Relaxed crystal structures

Sc2IrTe6 (P-3m1), relaxed in r2SCAN+rVV10:
{"group": "P-3m1", "cell": {"a": 3.963, "c": 18.538}, "sites": [["Ir", "1a", 0, 0, 0], ["Sc", "2c", 0, 0, 0.3183], ["Te", "2d", "1/3", "2/3", 0.0731], ["Te", "2d", "1/3", "2/3", 0.7786], ["Te", "2d", "1/3", "2/3", 0.4122]]}

BiTe2 (P-3m1), relaxed in r2SCAN+rVV10:
{"group": "P-3m1", "cell": {"a": 4.539, "c": 5.593}, "sites": [["Bi", "1a", 0, 0, 0], ["Te", "2d", "1/3", "2/3", 0.3137]]}

Sc2Te3 (R-3m), relaxed in r2SCAN+rVV10:
{"group": "R-3m", "cell": {"a": 4.123, "c": 30.527}, "sites": [["Te", "3a", 0, 0, 0], ["Sc", "6c", 0, 0, 0.3956], ["Te", "6c", 0, 0, 0.2209]]}

Li3Pd4Sc3Te14 (P3m1), relaxed in r2SCAN+rVV10:
{"group": "P3m1", "cell": {"a": 4.081, "c": 41.914}, "sites": [["Te", "1b", "1/3", "2/3", 0], ["Sc", "1a", 0, 0, 0.0395], ["Te", "1c", "2/3", "1/3", 0.0819], ["Li", "1a", 0, 0, 0.1217], ["Te", "1b", "1/3", "2/3", 0.1661], ["Sc", "1a", 0, 0, 0.2064], ["Te", "1c", "2/3", "1/3", 0.2481], ["Li", "1a", 0, 0, 0.288], ["Te", "1b", "1/3", "2/3", 0.332], ["Pd", "1a", 0, 0, 0.3646], ["Te", "1c", "2/3", "1/3", 0.3975], ["Te", "1b", "1/3", "2/3", 0.4538], ["Pd", "1a", 0, 0, 0.4864], ["Te", "1c", "2/3", "1/3", 0.5191], ["Te", "1b", "1/3", "2/3", 0.5754], ["Pd", "1a", 0, 0, 0.6081], ["Te", "1c", "2/3", "1/3", 0.6406], ["Te", "1b", "1/3", "2/3", 0.6972], ["Pd", "1a", 0, 0, 0.73], ["Te", "1c", "2/3", "1/3", 0.7622], ["Li", "1a", 0, 0, 0.807], ["Te", "1b", "1/3", "2/3", 0.8439], ["Sc", "1a", 0, 0, 0.8868], ["Te", "1c", "2/3", "1/3", 0.9253]]}

ScTe2 (P-3m1), relaxed in r2SCAN+rVV10:
{"group": "P-3m1", "cell": {"a": 3.996, "c": 6.554}, "sites": [["Sc", "1a", 0, 0, 0], ["Te", "2d", "1/3", "2/3", 0.2651]]}

Li3Lu3Pd4Te14 (P3m1), relaxed in r2SCAN+rVV10:
{"group": "P3m1", "cell": {"a": 4.123, "c": 42.276}, "sites": [["Te", "1b", "1/3", "2/3", 0], ["Lu", "1a", 0, 0, 0.0414], ["Te", "1c", "2/3", "1/3", 0.0859], ["Li", "1a", 0, 0, 0.1247], ["Te", "1b", "1/3", "2/3", 0.1691], ["Lu", "1a", 0, 0, 0.211], ["Te", "1c", "2/3", "1/3", 0.2547], ["Li", "1a", 0, 0, 0.2934], ["Te", "1b", "1/3", "2/3", 0.3368], ["Pd", "1a", 0, 0, 0.3683], ["Te", "1c", "2/3", "1/3", 0.4006], ["Te", "1b", "1/3", "2/3", 0.4559], ["Pd", "1a", 0, 0, 0.4876], ["Te", "1c", "2/3", "1/3", 0.5195], ["Te", "1b", "1/3", "2/3", 0.5749], ["Pd", "1a", 0, 0, 0.6068], ["Te", "1c", "2/3", "1/3", 0.6384], ["Te", "1b", "1/3", "2/3", 0.6941], ["Pd", "1a", 0, 0, 0.7262], ["Te", "1c", "2/3", "1/3", 0.7574], ["Li", "1a", 0, 0, 0.8017], ["Te", "1b", "1/3", "2/3", 0.8374], ["Lu", "1a", 0, 0, 0.8827], ["Te", "1c", "2/3", "1/3", 0.9231]]}

Na3Pd4Sc3Te14 (R3m), relaxed in r2SCAN+rVV10:
{"group": "R3m", "cell": {"a": 4.099, "c": 131.48}, "sites": [["Te", "3a", 0, 0, 0], ["Sc", "3a", 0, 0, 0.3459], ["Te", "3a", 0, 0, 0.6925], ["Na", "3a", 0, 0, 0.0413], ["Te", "3a", 0, 0, 0.3909], ["Sc", "3a", 0, 0, 0.737], ["Te", "3a", 0, 0, 0.0833], ["Na", "3a", 0, 0, 0.4321], ["Te", "3a", 0, 0, 0.7823], ["Pd", "3a", 0, 0, 0.4593], ["Te", "3a", 0, 0, 0.1364], ["Te", "3a", 0, 0, 0.8208], ["Pd", "3a", 0, 0, 0.4978], ["Te", "3a", 0, 0, 0.1748], ["Te", "3a", 0, 0, 0.8593], ["Pd", "3a", 0, 0, 0.5363], ["Te", "3a", 0, 0, 0.2133], ["Te", "3a", 0, 0, 0.8978], ["Pd", "3a", 0, 0, 0.5748], ["Te", "3a", 0, 0, 0.2518], ["Na", "3a", 0, 0, 0.6022], ["Te", "3a", 0, 0, 0.9506], ["Sc", "3a", 0, 0, 0.2972], ["Te", "3a", 0, 0, 0.6431]]}

K5Pd7Sc5Te19 (P3m1), relaxed in r2SCAN+rVV10:
{"group": "P3m1", "cell": {"a": 4.189, "c": 65.792}, "sites": [["Te", "1a", 0, 0, 0], ["Sc", "1b", "1/3", "2/3", 0.0246], ["Te", "1c", "2/3", "1/3", 0.05], ["K", "1a", 0, 0, 0.0869], ["Te", "1b", "1/3", "2/3", 0.1243], ["Sc", "1c", "2/3", "1/3", 0.1494], ["Te", "1a", 0, 0, 0.1746], ["K", "1b", "1/3", "2/3", 0.2114], ["Te", "1c", "2/3", "1/3", 0.2488], ["Sc", "1a", 0, 0, 0.2738], ["Te", "1b", "1/3", "2/3", 0.299], ["K", "1c", "2/3", "1/3", 0.3358], ["Te", "1a", 0, 0, 0.3744], ["Pd", "1c", "2/3", "1/3", 0.3936], ["Te", "1b", "1/3", "2/3", 0.4158], ["Pd", "1c", "2/3", "1/3", 0.4373], ["Te", "1a", 0, 0, 0.4586], ["Pd", "1c", "2/3", "1/3", 0.4803], ["Te", "1b", "1/3", "2/3", 0.5022], ["Pd", "1c", "2/3", "1/3", 0.5237], ["Te", "1a", 0, 0, 0.5433], ["Te", "1b", "1/3", "2/3", 0.5785], ["Pd", "1c", "2/3", "1/3", 0.5981], ["Te", "1a", 0, 0, 0.6199], ["Pd", "1c", "2/3", "1/3", 0.6416], ["Te", "1b", "1/3", "2/3", 0.6632], ["Pd", "1c", "2/3", "1/3", 0.6853], ["Te", "1a", 0, 0, 0.7045], ["K", "1b", "1/3", "2/3", 0.7431], ["Te", "1c", "2/3", "1/3", 0.7798], ["Sc", "1a", 0, 0, 0.805], ["Te", "1b", "1/3", "2/3", 0.83], ["K", "1c", "2/3", "1/3", 0.8676], ["Te", "1a", 0, 0, 0.9044], ["Sc", "1b", "1/3", "2/3", 0.9298], ["Te", "1c", "2/3", "1/3", 0.9544]]}

Mg3Pd2Te7 (P-3m1), relaxed in r2SCAN+rVV10:
{"group": "P-3m1", "cell": {"a": 4.128, "c": 41.088}, "sites": [["Te", "2d", "1/3", "2/3", 0.0283], ["Te", "2d", "1/3", "2/3", 0.9059], ["Te", "2d", "1/3", "2/3", 0.1493], ["Te", "2d", "1/3", "2/3", 0.7829], ["Te", "2d", "1/3", "2/3", 0.3008], ["Te", "2d", "1/3", "2/3", 0.6149], ["Te", "2d", "1/3", "2/3", 0.4695], ["Pd", "2c", 0, 0, 0.061], ["Pd", "2c", 0, 0, 0.183], ["Mg", "2c", 0, 0, 0.2616], ["Mg", "2c", 0, 0, 0.3459], ["Mg", "2c", 0, 0, 0.4307]]}

Cs5Pd7Sc5Te19 (P3m1), relaxed in r2SCAN+rVV10:
{"group": "P3m1", "cell": {"a": 4.207, "c": 69.305}, "sites": [["Te", "1a", 0, 0, 0], ["Sc", "1b", "1/3", "2/3", 0.0232], ["Te", "1c", "2/3", "1/3", 0.0471], ["Cs", "1a", 0, 0, 0.0876], ["Te", "1b", "1/3", "2/3", 0.1287], ["Sc", "1c", "2/3", "1/3", 0.1523], ["Te", "1a", 0, 0, 0.1761], ["Cs", "1b", "1/3", "2/3", 0.2165], ["Te", "1c", "2/3", "1/3", 0.2575], ["Sc", "1a", 0, 0, 0.2811], ["Te", "1b", "1/3", "2/3", 0.3049], ["Cs", "1c", "2/3", "1/3", 0.3452], ["Te", "1a", 0, 0, 0.3872], ["Pd", "1c", "2/3", "1/3", 0.4052], ["Te", "1b", "1/3", "2/3", 0.4262], ["Pd", "1c", "2/3", "1/3", 0.4465], ["Te", "1a", 0, 0, 0.4666], ["Pd", "1c", "2/3", "1/3", 0.4871], ["Te", "1b", "1/3", "2/3", 0.5078], ["Pd", "1c", "2/3", "1/3", 0.5281], ["Te", "1a", 0, 0, 0.5466], ["Te", "1b", "1/3", "2/3", 0.5799], ["Pd", "1c", "2/3", "1/3", 0.5984], ["Te", "1a", 0, 0, 0.619], ["Pd", "1c", "2/3", "1/3", 0.6395], ["Te", "1b", "1/3", "2/3", 0.6598], ["Pd", "1c", "2/3", "1/3", 0.6808], ["Te", "1a", 0, 0, 0.6986], ["Cs", "1b", "1/3", "2/3", 0.7404], ["Te", "1c", "2/3", "1/3", 0.7805], ["Sc", "1a", 0, 0, 0.8044], ["Te", "1b", "1/3", "2/3", 0.8279], ["Cs", "1c", "2/3", "1/3", 0.8691], ["Te", "1a", 0, 0, 0.9095], ["Sc", "1b", "1/3", "2/3", 0.9335], ["Te", "1c", "2/3", "1/3", 0.9566]]}

K5Pd7Sc5Te19 (P3m1), relaxed in PBEsol:
{"group": "P3m1", "cell": {"a": 4.161, "c": 65.372}, "sites": [["Te", "1a", 0, 0, 0], ["Sc", "1b", "1/3", "2/3", 0.0247], ["Te", "1c", "2/3", "1/3", 0.05], ["K", "1a", 0, 0, 0.0872], ["Te", "1b", "1/3", "2/3", 0.125], ["Sc", "1c", "2/3", "1/3", 0.15], ["Te", "1a", 0, 0, 0.1752], ["K", "1b", "1/3", "2/3", 0.2123], ["Te", "1c", "2/3", "1/3", 0.25], ["Sc", "1a", 0, 0, 0.275], ["Te", "1b", "1/3", "2/3", 0.3001], ["K", "1c", "2/3", "1/3", 0.3373], ["Te", "1a", 0, 0, 0.3765], ["Pd", "1c", "2/3", "1/3", 0.3954], ["Te", "1b", "1/3", "2/3", 0.4174], ["Pd", "1c", "2/3", "1/3", 0.4388], ["Te", "1a", 0, 0, 0.46], ["Pd", "1c", "2/3", "1/3", 0.4816], ["Te", "1b", "1/3", "2/3", 0.5035], ["Pd", "1c", "2/3", "1/3", 0.5248], ["Te", "1a", 0, 0, 0.5444], ["Te", "1b", "1/3", "2/3", 0.5794], ["Pd", "1c", "2/3", "1/3", 0.599], ["Te", "1a", 0, 0, 0.6207], ["Pd", "1c", "2/3", "1/3", 0.6422], ["Te", "1b", "1/3", "2/3", 0.6637], ["Pd", "1c", "2/3", "1/3", 0.6857], ["Te", "1a", 0, 0, 0.7046], ["K", "1b", "1/3", "2/3", 0.744], ["Te", "1c", "2/3", "1/3", 0.7809], ["Sc", "1a", 0, 0, 0.8061], ["Te", "1b", "1/3", "2/3", 0.8311], ["K", "1c", "2/3", "1/3", 0.869], ["Te", "1a", 0, 0, 0.906], ["Sc", "1b", "1/3", "2/3", 0.9313], ["Te", "1c", "2/3", "1/3", 0.956]]}

K5Pd7Sc5Te19 (P3m1), relaxed in r2SCAN+rVV10:
{"group": "P3m1", "cell": {"a": 4.194, "c": 64.897}, "sites": [["Te", "1a", 0, 0, 0], ["Sc", "1b", "1/3", "2/3", 0.026], ["Te", "1c", "2/3", "1/3", 0.0511], ["K", "1a", 0, 0, 0.0887], ["Te", "1b", "1/3", "2/3", 0.1263], ["Sc", "1c", "2/3", "1/3", 0.1517], ["Te", "1a", 0, 0, 0.1771], ["K", "1b", "1/3", "2/3", 0.2148], ["Te", "1c", "2/3", "1/3", 0.2523], ["Sc", "1a", 0, 0, 0.2778], ["Te", "1b", "1/3", "2/3", 0.3032], ["K", "1c", "2/3", "1/3", 0.3408], ["Te", "1a", 0, 0, 0.3784], ["Sc", "1b", "1/3", "2/3", 0.4038], ["Te", "1c", "2/3", "1/3", 0.4292], ["K", "1a", 0, 0, 0.4668], ["Te", "1b", "1/3", "2/3", 0.5044], ["Sc", "1c", "2/3", "1/3", 0.5298], ["Te", "1a", 0, 0, 0.5552], ["K", "1b", "1/3", "2/3", 0.5928], ["Te", "1c", "2/3", "1/3", 0.6316], ["Pd", "1b", "1/3", "2/3", 0.6512], ["Te", "1a", 0, 0, 0.6736], ["Pd", "1b", "1/3", "2/3", 0.6954], ["Te", "1c", "2/3", "1/3", 0.7173], ["Pd", "1b", "1/3", "2/3", 0.7393], ["Te", "1a", 0, 0, 0.7594], ["Te", "1c", "2/3", "1/3", 0.7946], ["Pd", "1b", "1/3", "2/3", 0.8144], ["Te", "1a", 0, 0, 0.8365], ["Pd", "1b", "1/3", "2/3", 0.8588], ["Te", "1c", "2/3", "1/3", 0.8782], ["Te", "1a", 0, 0, 0.9142], ["Pd", "1b", "1/3", "2/3", 0.9341], ["Te", "1c", "2/3", "1/3", 0.9547], ["Pd", "1b", "1/3", "2/3", 0.9786]]}

K5Pd7Sc5Te19 (Pm), relaxed in r2SCAN+rVV10:
{"group": "Pm", "cell": {"a": 7.224, "b": 4.185, "c": 67.949, "beta": 90.04}, "sites": [["Te", "1a", 0, 0, 0], ["Te", "1b", 0.4969, 0.5, 0.0005], ["Sc", "1a", 0.6681, 0, 0.0246], ["Sc", "1b", 0.1616, 0.5, 0.0242], ["Te", "1a", 0.3312, 0, 0.0491], ["Te", "1b", 0.8317, 0.5, 0.0495], ["K", "1a", -0.0013, 0, 0.0851], ["K", "1b", 0.4967, 0.5, 0.085], ["Te", "1a", 0.664, 0, 0.1215], ["Te", "1b", 0.1642, 0.5, 0.1215], ["Sc", "1a", 0.3307, 0, 0.1458], ["Sc", "1b", 0.8305, 0.5, 0.1458], ["Te", "1a", -0.0029, 0, 0.1703], ["Te", "1b", 0.4972, 0.5, 0.1703], ["K", "1a", 0.6635, 0, 0.2062], ["K", "1b", 0.1635, 0.5, 0.2062], ["Te", "1a", 0.3299, 0, 0.2422], ["Te", "1b", 0.8299, 0.5, 0.2422], ["Sc", "1a", -0.0036, 0, 0.2666], ["Sc", "1b", 0.4964, 0.5, 0.2666], ["Te", "1a", 0.663, 0, 0.291], ["Te", "1b", 0.163, 0.5, 0.291], ["K", "1a", 0.3293, 0, 0.327], ["K", "1b", 0.8294, 0.5, 0.3271], ["Te", "1a", -0.0042, 0, 0.363], ["Te", "1b", 0.4956, 0.5, 0.363], ["Sc", "1a", 0.6622, 0, 0.3874], ["Sc", "1b", 0.1624, 0.5, 0.3875], ["Te", "1a", 0.3289, 0, 0.4118], ["Te", "1b", 0.8287, 0.5, 0.4117], ["K", "1a", -0.0057, 0, 0.4481], ["K", "1b", 0.496, 0.5, 0.4483], ["Te", "1a", 0.6625, 0, 0.4841], ["Te", "1b", 0.1605, 0.5, 0.4837], ["Sc", "1a", 0.326, 0, 0.5085], ["Sc", "1b", 0.83, 0.5, 0.5091], ["Te", "1a", -0.0004, 0, 0.5332], ["Te", "1b", 0.4895, 0.5, 0.5326], ["K", "1a", 0.6582, 0, 0.5676], ["Te", "1a", 0.3111, 0, 0.6057], ["Te", "1b", 0.8164, 0.5, 0.6064], ["Pd", "1a", 0.6446, 0, 0.6245], ["Pd", "1b", 0.1509, 0.5, 0.6246], ["Te", "1a", -0.0179, 0, 0.6459], ["Te", "1b", 0.4809, 0.5, 0.6452], ["Pd", "1a", 0.6494, 0, 0.6668], ["Pd", "1b", 0.1475, 0.5, 0.6668], ["Te", "1a", 0.3154, 0, 0.6873], ["Te", "1b", 0.8142, 0.5, 0.6875], ["Pd", "1a", 0.6487, 0, 0.7085], ["Pd", "1b", 0.1484, 0.5, 0.7084], ["Te", "1a", -0.0178, 0, 0.7297], ["Te", "1b", 0.482, 0.5, 0.7296], ["Pd", "1a", 0.649, 0, 0.7506], ["Pd", "1b", 0.1487, 0.5, 0.7506], ["Te", "1a", 0.3154, 0, 0.7697], ["Te", "1b", 0.8156, 0.5, 0.7697], ["Te", "1a", -0.0185, 0, 0.8037], ["Te", "1b", 0.4814, 0.5, 0.8037], ["Pd", "1a", 0.6481, 0, 0.8228], ["Pd", "1b", 0.1481, 0.5, 0.8229], ["Te", "1a", 0.3154, 0, 0.8441], ["Te", "1b", 0.8147, 0.5, 0.8439], ["Pd", "1a", 0.65, 0, 0.865], ["Pd", "1b", 0.1485, 0.5, 0.865], ["Te", "1a", -0.0172, 0, 0.886], ["Te", "1b", 0.4815, 0.5, 0.8866], ["Pd", "1a", 0.6452, 0, 0.9072], ["Pd", "1b", 0.1521, 0.5, 0.9072], ["Te", "1a", 0.3125, 0, 0.9262], ["Te", "1b", 0.8174, 0.5, 0.9255], ["K", "1a", 0.6591, 0, 0.9644]]}
